Relaxed crystal structures

MgAsN (Pnma), relaxed in r2SCAN:
{"group": "Pnma", "cell": {"a": 10.641, "b": 3.538, "c": 5.15}, "sites": [["Mg", "4c", 0.198, 0.25, 0.9805], ["As", "4c", -0.0078, 0.25, 0.3314], ["N", "4c", 0.172, 0.75, 0.776]]}
